Relaxed structures from a DFT study of these cases:
- a Se vacancy with added 2 H near the interface of amorphous HfO2 on monolayer WSe2
- a Se vacancy near the interface of amorphous HfO2 on monolayer WSe2

They can include metastable forms and reference structures, such as a clean host or a free molecule. Learned potentials proposed many of the starting structures, and made any amorphous part.

A periodic cell (H10Hf50O104Se31W16, charge -1, net moment 1 μB), relaxed in r2SCAN+rVV10:
211
Lattice="13.1978 0 0 0 11.4296 0 0 0 20.1295" pbc="T T T"
Se 5.239 0.6 1.399
Se 1.863 0.597 1.511
Se 8.642 0.602 1.456
Se 0.292 3.473 1.542
Se 6.93 3.453 1.461
Se 10.261 3.462 1.524
Se 5.228 6.317 1.518
Se 8.57 6.335 1.51
Se 3.564 9.21 1.547
Se 6.963 9.205 1.486
Se 11.867 0.604 1.578
Se 3.581 3.389 1.567
Se 1.949 6.325 1.577
Se 11.888 6.314 1.571
Se 0.307 9.169 1.575
Se 10.25 9.185 1.558
W 5.343 2.392 3.133
W 8.589 2.489 3.137
W 6.91 5.343 3.146
W 5.269 8.277 3.139
W 3.565 11.181 3.126
W 6.932 11.177 3.054
W 1.879 2.446 3.206
W 11.861 2.519 3.23
W 0.311 5.356 3.241
W 3.6 5.354 3.182
W 10.216 5.364 3.194
W 1.97 8.24 3.236
W 8.572 8.241 3.177
W 11.868 8.214 3.239
W 10.201 11.089 3.218
W 0.308 11.072 3.252
H 4.737 0.748 4.097
Se 8.475 0.631 4.846
Se 3.635 3.364 4.753
Se 6.944 3.379 4.806
Se 5.273 6.347 4.78
Se 8.53 6.317 4.826
Se 3.672 9.284 4.829
Se 6.885 9.305 4.781
Se 1.99 0.592 4.907
Se 11.836 0.611 4.902
Se 0.296 3.458 4.908
Se 10.179 3.461 4.853
Se 1.981 6.312 4.881
Se 11.842 6.304 4.901
Se 0.319 9.163 4.915
Se 10.193 9.177 4.884
H 4.717 3.502 6.456
H 2.995 5.87 7
H 5.931 6.594 7.017
O 5.295 3.473 7.254
H 8.486 7.122 7.266
H 0.417 0.383 7.464
O 3.584 6.135 7.726
O 0.15 10.921 7.736
O 1.043 2.152 7.765
O 11.057 2.508 7.836
O 6.213 6.282 7.895
O 8.414 7.764 7.99
Hf 6.075 1.7 8.082
O 2.84 9.45 8.196
O 4.096 1.01 8.251
O 8.045 1.363 8.45
O 13.157 5.076 8.526
Hf 12.763 3.199 8.602
O 1.075 7.707 8.556
Hf 5.01 4.823 8.845
O 11.97 8.68 8.912
O 10.716 6.429 9.023
O 6.087 11.24 8.956
Hf 2.467 1.93 9.083
Hf 3.026 7.594 9.087
Hf 0.683 9.699 9.104
O 3.228 3.863 9.223
Hf 10.036 8.297 9.289
O 5.092 8.643 9.271
Hf 4.117 10.532 9.277
Hf 10.002 2.032 9.359
Hf 6.851 7.516 9.469
O 5.939 2.968 9.58
O 8.828 3.751 9.598
Hf 12.759 6.736 9.553
O 9.923 11.195 9.722
O 2.148 0.017 9.8
O 8.133 9.216 9.857
Hf 7.88 11.247 9.907
O 0.869 2.904 10.243
O 6.551 5.456 10.23
O 4.264 6.263 10.16
O 11.778 1.326 10.309
O 11.341 3.646 10.323
Hf 9.957 5.206 10.579
O 1.765 6.252 10.617
O 2.294 9.067 10.625
O 8.815 7.043 10.704
O 13.094 10.58 10.93
Hf 7.361 3.344 11.029
O 8.453 1.466 11.088
O 3.229 2.134 11.126
Hf 2.326 4.34 11.054
O 13.168 8.014 11.192
O 10.522 8.976 11.214
O 4.318 10.787 11.348
O 11.601 6.078 11.391
Hf 11.198 11.09 11.372
O 6.42 7.872 11.57
O 7.092 10.516 11.69
Hf 12.637 2.633 11.817
Hf 1.738 11.001 11.836
Hf 5.291 6.096 11.932
O 8.871 4.381 12.106
Hf 1.768 7.747 12.136
Hf 8.474 8.741 12.072
O 6.311 1.885 12.213
O 3.79 4.74 12.34
Hf 4.412 1.293 12.435
O 0.859 4.229 12.401
O 6.344 4.419 12.538
O 3.86 7.836 12.477
O 0.79 1.248 12.648
Hf 5.308 9.392 12.62
Hf 11.728 7.66 12.66
O 11.285 1.229 12.767
O 9.389 10.669 12.876
Hf 7.663 0.525 13.137
O 1.385 9.501 13.162
O 11.77 3.714 13.335
O 2.975 0.169 13.367
O 9.766 8.049 13.497
O 0.464 7.079 13.586
O 5.628 11.319 13.639
O 7.171 8.942 13.704
O 11.927 9.537 13.661
O 8.56 2.272 13.766
Hf 7.868 4.251 13.945
O 3.7 2.506 13.966
Hf 0.024 5.052 14.144
O 5.269 6.323 14.065
O 7.997 6.25 14.097
O 11.454 6.202 14.152
Hf 10.536 2.408 14.262
Hf 4.308 4.37 14.436
Hf 1.887 1.539 14.473
O 2.71 5.605 14.567
O 4.825 9.018 14.638
O 0.681 3.12 14.827
Hf 10.243 10.047 14.796
O 6.262 3.886 15.079
O 9.617 4.266 15.135
Hf 6.668 7.567 15.129
Hf 0.349 9.408 15.071
O 7.725 11.365 15.116
Hf 9.768 6.501 15.17
O 10.235 0.659 15.29
Hf 3.519 7.299 15.255
O 1.225 11.252 15.436
Hf 5.644 10.743 15.593
O 2.085 8.608 15.758
O 10.168 8.358 15.94
O 11.94 10.319 16.025
O 11.508 2.604 16.099
O 13.167 5.185 16.151
O 5.206 7.101 16.41
O 2.294 2.092 16.47
O 4.235 3.981 16.516
O 7.973 6.817 16.456
O 6.711 9.346 16.597
O 6.085 1.135 16.661
O 12.915 8.013 16.789
O 4.014 11.087 16.804
O 8.144 2.858 16.856
Hf 0.253 3.212 16.901
Hf 8.312 0.777 16.962
Hf 11.409 0.582 17.142
Hf 6.21 3.396 17.08
O 10.253 5.833 17.077
O 2.956 6.575 17.054
O 9.622 10.609 17.143
Hf 10.106 3.731 17.27
Hf 1.967 0.15 17.407
O 0.093 1.191 17.593
Hf 1.695 8.006 17.817
Hf 10.795 8.909 17.811
Hf 12.389 6.119 17.903
O 9.974 1.686 17.994
O 6.452 5.136 18.044
Hf 3.22 3.13 18.101
O 11.916 4.093 18.165
Hf 4.735 6.477 18.239
O 1.394 9.951 18.282
O 1.422 3.783 18.36
Hf 8.157 6.428 18.362
Hf 5.089 0.514 18.467
O 7.317 0.052 18.557
O 8.879 8.365 18.587
Hf 7.086 9.431 18.601
O 5.231 2.598 18.65
O 11.722 10.555 18.702
O 3.116 1.141 18.779
O 9.014 4.573 18.91
O 0.82 6.617 18.861
O 11.3 7.417 18.923
O 6.461 7.49 18.89
O 3.607 8.092 18.877
H 12.643 10.445 18.999
O 3.626 4.976 19.127
H 4.106 8.923 19.122
O 5.239 10.058 19.085
H 2.713 5.292 19.285
H 8.55 4.004 19.543

A periodic cell (H10Hf50O104Se31W16), relaxed in r2SCAN+rVV10:
211
Lattice="13.1978 0 0 0 11.4296 0 0 0 20.1295" pbc="T T T"
Se 5.297 0.604 1.523
Se 8.659 0.608 1.484
Se 6.894 3.426 1.525
Se 10.262 3.449 1.544
Se 8.591 6.314 1.532
Se 6.976 9.151 1.504
Se 1.946 0.599 1.564
Se 11.912 0.605 1.581
Se 0.316 3.477 1.563
Se 3.589 3.451 1.553
Se 1.98 6.346 1.601
Se 5.245 6.318 1.559
Se 11.906 6.316 1.572
Se 0.35 9.179 1.593
Se 10.276 9.175 1.562
Se 3.607 9.251 1.598
W 7.016 11.06 3.144
W 1.958 2.507 3.233
W 5.168 2.462 3.186
W 8.59 2.474 3.174
W 11.88 2.508 3.242
W 3.61 5.345 3.234
W 6.928 5.342 3.177
W 0.328 5.371 3.249
W 10.24 5.355 3.206
W 8.6 8.223 3.2
W 11.898 8.215 3.245
W 5.304 8.272 3.185
W 10.248 11.085 3.223
W 3.624 11.218 3.21
W 2.004 8.256 3.266
W 0.343 11.086 3.274
H 4.515 1.081 4.226
H 6.064 0.182 4.427
Se 6.898 3.378 4.796
Se 5.29 6.337 4.816
Se 8.568 6.296 4.847
Se 1.996 0.635 4.937
Se 8.578 0.606 4.867
Se 11.873 0.61 4.92
Se 3.599 3.432 4.909
Se 0.314 3.471 4.912
Se 10.197 3.456 4.874
Se 1.98 6.33 4.905
Se 11.864 6.308 4.912
Se 0.342 9.173 4.934
Se 6.951 9.2 4.851
Se 10.235 9.173 4.894
Se 3.703 9.29 4.874
H 5.801 6.73 7.039
H 2.814 5.728 7.195
O 5.465 3.462 7.281
H 8.511 7.048 7.312
H 0.392 0.39 7.526
O 3.539 6.121 7.701
O 0.158 10.889 7.692
O 0.973 2.114 7.762
O 11.013 2.523 7.828
O 6.129 6.366 7.875
O 8.427 7.735 7.989
Hf 5.992 1.788 8.164
O 2.852 9.413 8.181
O 4.058 0.995 8.255
O 7.996 1.395 8.478
O 13.134 5.074 8.483
O 1.067 7.705 8.543
Hf 12.724 3.199 8.618
Hf 5.007 4.761 8.721
O 11.964 8.671 8.907
O 10.713 6.415 9.034
O 6.058 11.177 8.95
Hf 2.425 1.919 9.074
O 3.194 3.825 9.135
Hf 3.012 7.559 9.123
Hf 0.676 9.688 9.101
Hf 10.038 8.281 9.304
O 5.03 8.558 9.341
Hf 4.101 10.511 9.275
Hf 9.967 2.042 9.361
Hf 6.856 7.508 9.471
O 8.802 3.768 9.611
Hf 12.767 6.722 9.562
O 5.82 2.95 9.743
O 9.902 11.234 9.717
O 8.138 9.216 9.846
O 2.123 11.423 9.78
Hf 7.842 11.244 9.886
O 0.87 2.947 10.232
O 6.508 5.519 10.161
O 4.085 6.066 10.22
O 11.784 1.355 10.282
O 11.331 3.663 10.325
Hf 9.951 5.208 10.604
O 1.648 6.268 10.607
O 2.275 9.063 10.616
O 8.816 7.045 10.723
O 13.086 10.6 10.919
Hf 7.348 3.336 11.036
Hf 2.383 4.392 10.996
O 8.41 1.464 11.105
O 3.202 2.115 11.11
O 13.138 8.049 11.199
O 10.511 8.994 11.215
O 4.29 10.786 11.347
Hf 11.193 11.119 11.35
O 11.603 6.085 11.403
O 6.407 7.861 11.575
O 7.078 10.514 11.682
Hf 12.664 2.667 11.812
Hf 1.734 11.023 11.822
Hf 5.253 6.081 11.892
O 8.895 4.352 12.129
Hf 1.733 7.767 12.135
Hf 8.464 8.756 12.067
O 6.305 1.924 12.297
Hf 4.402 1.31 12.429
O 0.901 4.258 12.385
O 3.79 4.683 12.382
O 3.834 7.821 12.448
O 6.377 4.468 12.503
Hf 5.287 9.384 12.591
O 0.783 1.263 12.653
O 11.279 1.253 12.744
Hf 11.711 7.674 12.661
O 9.383 10.677 12.874
Hf 7.654 0.532 13.127
O 1.381 9.526 13.159
O 11.807 3.724 13.35
O 2.969 0.18 13.363
O 9.753 8.058 13.501
O 0.453 7.131 13.618
O 5.617 11.308 13.615
O 7.156 8.946 13.7
O 11.916 9.551 13.662
O 8.569 2.262 13.798
Hf 7.861 4.237 13.94
O 3.698 2.492 13.991
Hf 0.061 5.068 14.139
O 7.995 6.238 14.089
O 5.236 6.314 14.054
Hf 10.548 2.414 14.25
O 11.46 6.209 14.157
Hf 4.271 4.376 14.435
Hf 1.885 1.54 14.468
O 2.666 5.618 14.576
O 4.8 9.011 14.614
O 0.709 3.144 14.842
Hf 10.234 10.047 14.784
O 6.235 3.885 15.062
O 9.622 4.272 15.141
Hf 6.646 7.543 15.081
Hf 0.343 9.409 15.054
O 7.718 11.35 15.109
Hf 9.766 6.502 15.157
O 10.236 0.663 15.293
Hf 3.497 7.308 15.252
O 1.22 11.251 15.441
Hf 5.638 10.738 15.552
O 2.069 8.617 15.782
O 10.166 8.358 15.937
O 11.936 10.312 16.033
O 11.517 2.605 16.1
O 13.165 5.197 16.162
O 7.953 6.836 16.433
O 5.193 7.109 16.396
O 2.298 2.083 16.481
O 4.222 3.998 16.531
O 6.075 1.14 16.628
O 6.687 9.34 16.574
O 12.899 8.018 16.824
O 4.018 11.073 16.799
Hf 8.315 0.782 16.932
O 8.136 2.867 16.857
Hf 0.25 3.226 16.902
Hf 11.409 0.584 17.137
Hf 6.198 3.39 17.058
O 10.214 5.848 17.099
O 2.949 6.588 17.066
O 9.618 10.609 17.156
Hf 10.103 3.732 17.258
Hf 1.952 0.147 17.406
O 0.093 1.192 17.601
Hf 1.688 8.012 17.834
Hf 10.813 8.913 17.794
Hf 12.382 6.131 17.909
O 9.972 1.692 17.988
O 6.453 5.13 18.035
Hf 3.217 3.116 18.089
O 11.907 4.105 18.168
Hf 4.739 6.471 18.216
Hf 8.169 6.424 18.317
O 1.394 9.956 18.322
Hf 5.088 0.498 18.414
O 1.422 3.766 18.382
O 7.313 0.049 18.525
Hf 7.091 9.422 18.533
O 5.232 2.577 18.649
O 8.877 8.363 18.591
O 11.736 10.556 18.708
O 3.121 1.124 18.789
O 9.007 4.566 18.919
O 0.816 6.616 18.883
O 11.295 7.427 18.942
O 6.46 7.489 18.887
O 3.612 8.079 18.919
H 12.677 10.434 18.938
O 3.621 4.977 19.136
H 4.118 8.91 19.142
O 5.266 10.076 19.133
H 2.699 5.295 19.225
H 8.48 3.976 19.474

A periodic cell (H10Hf50O104Se31W16), relaxed in r2SCAN+rVV10:
211
Lattice="13.1978 0 0 0 11.4296 0 0 0 20.1295" pbc="T T T"
Se 1.894 0.603 1.549
Se 5.216 0.605 1.518
Se 8.608 0.607 1.494
Se 6.92 3.477 1.482
Se 10.279 3.474 1.53
Se 8.574 6.367 1.534
Se 3.565 9.154 1.55
Se 11.868 0.605 1.579
Se 3.615 3.403 1.588
Se 0.33 3.452 1.577
Se 1.961 6.292 1.596
Se 5.224 6.316 1.557
Se 11.893 6.316 1.571
Se 0.307 9.16 1.578
Se 6.933 9.244 1.555
Se 10.233 9.194 1.572
W 8.593 2.522 3.15
W 5.376 2.467 3.172
W 11.872 2.508 3.241
W 3.609 5.318 3.232
W 6.927 5.368 3.175
W 10.224 5.377 3.202
W 1.963 8.21 3.249
W 11.862 8.216 3.243
W 5.238 8.266 3.187
W 8.563 8.268 3.215
W 3.545 11.051 3.192
W 10.207 11.103 3.237
W 6.936 11.238 3.156
W 1.96 2.458 3.253
W 0.31 5.35 3.252
W 0.303 11.068 3.256
H 6.048 1.068 4.192
H 4.485 0.168 4.488
Se 6.979 3.457 4.83
Se 5.273 6.332 4.817
Se 8.553 6.338 4.847
Se 6.869 9.306 4.824
Se 1.967 0.569 4.919
Se 11.854 0.609 4.918
Se 8.551 0.674 4.881
Se 3.683 3.352 4.865
Se 0.317 3.451 4.918
Se 10.201 3.476 4.866
Se 1.965 6.289 4.902
Se 11.847 6.308 4.912
Se 0.309 9.156 4.922
Se 3.62 9.183 4.893
Se 10.202 9.19 4.905
H 5.809 6.734 7.039
H 2.834 5.736 7.176
O 5.499 3.461 7.281
H 8.512 7.056 7.311
H 0.396 0.384 7.52
O 3.55 6.122 7.701
O 0.156 10.887 7.695
O 0.979 2.112 7.76
O 11.018 2.52 7.828
O 6.139 6.366 7.872
O 8.431 7.741 7.99
Hf 5.999 1.784 8.173
O 2.858 9.409 8.182
O 4.066 0.992 8.257
O 8.002 1.391 8.482
O 13.138 5.074 8.481
O 1.071 7.703 8.542
Hf 12.73 3.198 8.615
Hf 5.017 4.759 8.717
O 11.968 8.669 8.908
O 10.717 6.413 9.035
O 6.064 11.172 8.957
Hf 2.43 1.916 9.071
O 3.205 3.82 9.13
Hf 3.014 7.555 9.123
Hf 0.68 9.686 9.102
Hf 10.043 8.279 9.306
O 5.034 8.553 9.345
Hf 4.105 10.508 9.277
Hf 9.975 2.04 9.364
Hf 6.86 7.508 9.472
O 8.807 3.765 9.613
Hf 12.771 6.72 9.561
O 5.823 2.949 9.749
O 9.909 11.234 9.721
O 2.127 11.42 9.777
O 8.144 9.215 9.851
Hf 7.849 11.242 9.891
O 0.877 2.948 10.229
O 6.511 5.521 10.158
O 4.086 6.056 10.221
O 11.792 1.354 10.284
O 11.337 3.662 10.323
Hf 9.957 5.206 10.605
O 1.652 6.268 10.606
O 2.28 9.062 10.616
O 8.821 7.042 10.724
O 13.093 10.599 10.921
Hf 7.355 3.333 11.038
Hf 2.392 4.393 10.992
O 8.415 1.461 11.109
O 3.206 2.109 11.109
O 13.142 8.048 11.197
O 10.516 8.993 11.216
O 4.291 10.784 11.349
O 11.608 6.084 11.403
Hf 11.2 11.118 11.353
O 6.412 7.858 11.577
O 7.081 10.512 11.685
Hf 12.671 2.669 11.811
Hf 1.741 11.024 11.821
Hf 5.256 6.079 11.891
O 8.903 4.349 12.131
Hf 1.737 7.767 12.135
Hf 8.468 8.754 12.069
O 6.31 1.923 12.301
Hf 4.406 1.31 12.431
O 0.908 4.26 12.382
O 3.796 4.677 12.383
O 3.838 7.819 12.446
O 6.385 4.47 12.5
Hf 5.292 9.382 12.592
O 0.789 1.264 12.653
O 11.284 1.254 12.744
Hf 11.716 7.674 12.661
O 9.386 10.676 12.876
Hf 7.657 0.531 13.13
O 1.386 9.528 13.157
O 11.815 3.725 13.349
O 2.973 0.181 13.365
O 9.757 8.056 13.501
O 0.456 7.136 13.618
O 5.621 11.307 13.617
O 7.16 8.945 13.703
O 11.919 9.554 13.66
O 8.572 2.261 13.801
Hf 7.864 4.236 13.941
O 3.703 2.491 13.993
Hf 0.07 5.069 14.139
O 7.997 6.238 14.09
O 5.237 6.311 14.053
Hf 10.553 2.417 14.248
O 11.465 6.21 14.158
Hf 4.271 4.375 14.438
Hf 1.889 1.54 14.47
O 2.663 5.617 14.571
O 4.804 9.009 14.615
O 0.715 3.146 14.841
Hf 10.237 10.051 14.785
O 6.236 3.883 15.061
O 9.625 4.273 15.14
Hf 6.648 7.541 15.081
Hf 0.346 9.411 15.051
O 7.723 11.348 15.112
Hf 9.77 6.504 15.155
O 10.241 0.666 15.292
Hf 3.498 7.305 15.251
O 1.224 11.252 15.442
Hf 5.639 10.736 15.554
O 2.071 8.614 15.777
O 10.167 8.361 15.936
O 11.94 10.314 16.032
O 11.521 2.608 16.099
O 13.17 5.199 16.161
O 7.957 6.84 16.434
O 5.195 7.105 16.395
O 2.3 2.087 16.484
O 4.225 4.002 16.536
O 6.079 1.141 16.628
O 6.685 9.341 16.582
O 12.898 8.019 16.823
O 4.019 11.077 16.797
Hf 8.318 0.783 16.935
O 8.139 2.869 16.86
Hf 0.255 3.229 16.902
Hf 11.412 0.587 17.136
Hf 6.201 3.392 17.057
O 10.221 5.85 17.095
O 2.948 6.581 17.062
O 9.624 10.613 17.154
Hf 10.108 3.736 17.256
Hf 1.954 0.15 17.408
O 0.097 1.195 17.601
Hf 1.69 8.012 17.828
Hf 10.815 8.916 17.793
Hf 12.383 6.134 17.908
O 9.975 1.695 17.989
O 6.459 5.133 18.035
Hf 3.22 3.12 18.097
O 11.91 4.107 18.168
Hf 4.74 6.467 18.213
Hf 8.172 6.432 18.318
O 1.397 9.956 18.318
Hf 5.09 0.503 18.413
O 1.425 3.771 18.383
O 7.315 0.05 18.53
Hf 7.085 9.423 18.542
O 8.875 8.371 18.592
O 5.24 2.58 18.651
O 11.739 10.558 18.707
O 3.125 1.127 18.788
O 9.014 4.575 18.919
O 0.815 6.623 18.883
O 11.292 7.428 18.941
O 6.46 7.489 18.897
O 3.622 8.088 18.888
H 12.678 10.436 18.941
O 3.63 4.975 19.145
H 4.128 8.92 19.114
O 5.258 10.081 19.134
H 2.709 5.292 19.247
H 8.481 3.979 19.461

A periodic cell (H10Hf50O104Se31W16, charge +1, net moment 1 μB), relaxed in r2SCAN+rVV10:
211
Lattice="13.1978 0 0 0 11.4296 0 0 0 20.1295" pbc="T T T"
Se 5.192 0.586 1.415
Se 1.854 0.563 1.504
Se 8.559 0.573 1.491
Se 0.269 3.438 1.544
Se 3.565 3.397 1.546
Se 6.878 3.449 1.462
Se 10.228 3.443 1.525
Se 5.2 6.312 1.523
Se 8.541 6.342 1.528
Se 3.52 9.157 1.518
Se 6.911 9.218 1.531
Se 11.824 0.578 1.572
Se 1.916 6.294 1.57
Se 11.85 6.296 1.566
Se 0.266 9.143 1.568
Se 10.201 9.173 1.568
W 5.309 2.405 3.12
W 8.538 2.486 3.141
W 3.558 11.074 3.098
W 6.845 11.195 3.13
W 1.903 2.435 3.197
W 11.829 2.484 3.228
W 0.279 5.332 3.233
W 3.575 5.334 3.19
W 6.878 5.346 3.155
W 10.183 5.347 3.197
W 1.93 8.207 3.232
W 8.53 8.245 3.208
W 11.827 8.195 3.24
W 5.213 8.261 3.153
W 0.274 11.048 3.241
W 10.164 11.076 3.235
H 5.584 0.812 4.128
Se 3.61 3.351 4.769
Se 6.912 3.403 4.792
Se 5.234 6.333 4.794
Se 8.507 6.306 4.836
Se 3.616 9.236 4.846
Se 6.831 9.275 4.812
Se 1.992 0.555 4.871
Se 8.466 0.636 4.861
Se 11.821 0.588 4.91
Se 0.283 3.425 4.89
Se 10.153 3.441 4.857
Se 1.94 6.284 4.882
Se 11.816 6.28 4.901
Se 0.282 9.144 4.912
Se 10.166 9.165 4.904
H 4.721 3.475 6.499
H 5.862 6.656 7.049
H 2.848 5.718 7.209
O 5.341 3.468 7.254
H 8.508 7.061 7.319
H 0.423 0.395 7.504
O 3.576 6.117 7.705
O 0.164 10.91 7.705
O 1.037 2.155 7.756
O 11.062 2.507 7.834
O 6.186 6.307 7.894
O 8.425 7.752 7.992
O 4.089 1.01 8.239
Hf 6.062 1.707 8.162
O 2.859 9.447 8.169
O 8.039 1.365 8.454
O 13.165 5.084 8.489
O 1.084 7.711 8.543
Hf 12.762 3.21 8.613
Hf 5.011 4.837 8.86
O 11.978 8.68 8.904
O 10.726 6.429 9.022
O 6.078 11.247 9.002
Hf 2.46 1.932 9.085
Hf 3.031 7.603 9.088
Hf 0.682 9.7 9.104
O 3.229 3.864 9.204
Hf 10.047 8.297 9.301
O 5.089 8.637 9.274
Hf 4.107 10.529 9.283
Hf 10.014 2.038 9.374
Hf 6.86 7.527 9.48
O 5.922 2.988 9.624
O 8.836 3.758 9.604
Hf 12.773 6.735 9.55
O 9.937 11.206 9.729
O 2.145 0.015 9.785
O 8.144 9.22 9.849
Hf 7.896 11.247 9.917
O 0.876 2.917 10.242
O 6.555 5.48 10.221
O 4.243 6.247 10.172
O 11.784 1.34 10.326
O 11.354 3.659 10.319
Hf 9.969 5.215 10.587
O 1.748 6.253 10.608
O 2.313 9.066 10.601
O 8.828 7.05 10.714
O 13.109 10.592 10.926
Hf 7.383 3.353 11.046
O 8.466 1.474 11.094
O 3.229 2.128 11.117
Hf 2.336 4.35 11.054
O 13.177 8.032 11.181
O 10.532 8.984 11.216
O 11.619 6.087 11.39
O 4.301 10.793 11.354
Hf 11.215 11.096 11.385
O 6.425 7.88 11.569
O 7.104 10.521 11.69
Hf 12.65 2.644 11.83
Hf 1.756 11.023 11.833
Hf 5.295 6.103 11.934
O 8.891 4.384 12.115
Hf 1.772 7.757 12.127
Hf 8.484 8.748 12.079
O 6.323 1.898 12.219
O 3.802 4.737 12.344
Hf 4.42 1.31 12.438
O 0.876 4.236 12.408
O 6.365 4.438 12.538
O 3.863 7.838 12.471
Hf 5.308 9.399 12.608
O 0.803 1.262 12.653
Hf 11.74 7.67 12.656
O 11.302 1.232 12.789
O 9.399 10.68 12.876
Hf 7.674 0.537 13.134
O 1.401 9.518 13.153
O 11.786 3.724 13.348
O 2.986 0.186 13.375
O 9.78 8.064 13.502
O 0.476 7.098 13.585
O 11.936 9.559 13.645
O 5.637 11.329 13.622
O 7.174 8.953 13.701
O 8.572 2.282 13.776
O 3.71 2.518 13.972
Hf 7.882 4.261 13.952
O 5.27 6.33 14.061
O 8.013 6.262 14.088
Hf 0.043 5.067 14.153
O 11.47 6.217 14.157
Hf 10.549 2.416 14.271
Hf 4.311 4.383 14.438
Hf 1.898 1.555 14.475
O 2.711 5.616 14.57
O 4.822 9.029 14.626
O 0.698 3.139 14.844
Hf 10.257 10.061 14.788
O 6.271 3.904 15.083
O 9.633 4.281 15.148
Hf 6.669 7.566 15.103
Hf 0.36 9.436 15.051
O 7.729 11.361 15.112
Hf 9.781 6.519 15.167
O 10.21 0.676 15.325
Hf 3.515 7.314 15.251
O 1.24 11.263 15.441
Hf 5.652 10.753 15.563
O 2.072 8.614 15.769
O 10.172 8.378 15.939
O 11.95 10.346 16.011
O 11.524 2.61 16.112
O 13.175 5.204 16.168
O 7.972 6.835 16.443
O 5.208 7.116 16.399
O 2.312 2.098 16.479
O 4.246 4 16.525
O 6.094 1.153 16.637
O 6.711 9.349 16.574
O 12.893 8.037 16.828
O 4.03 11.09 16.799
Hf 8.336 0.789 16.94
O 8.157 2.872 16.869
Hf 0.261 3.23 16.912
Hf 6.22 3.4 17.073
O 10.242 5.859 17.099
O 2.959 6.589 17.057
Hf 11.419 0.59 17.159
O 9.637 10.616 17.19
Hf 10.12 3.742 17.271
Hf 1.969 0.161 17.412
O 0.108 1.201 17.606
Hf 1.699 8.02 17.822
Hf 10.827 8.915 17.804
Hf 12.391 6.14 17.917
O 9.989 1.704 18.012
Hf 3.233 3.129 18.092
O 6.466 5.141 18.051
O 11.923 4.112 18.18
Hf 4.748 6.481 18.217
Hf 8.176 6.435 18.332
O 1.406 9.964 18.313
Hf 5.104 0.511 18.419
O 1.437 3.774 18.386
O 7.323 0.057 18.535
Hf 7.106 9.432 18.536
O 8.887 8.368 18.602
O 5.247 2.591 18.657
O 11.776 10.547 18.704
O 3.135 1.138 18.789
O 9.024 4.582 18.927
O 0.83 6.629 18.879
O 6.47 7.501 18.898
O 3.628 8.101 18.882
H 12.722 10.418 18.912
O 11.306 7.432 18.957
O 3.631 4.988 19.134
H 4.143 8.934 19.094
O 5.269 10.075 19.114
H 2.707 5.301 19.221
H 8.492 3.982 19.467
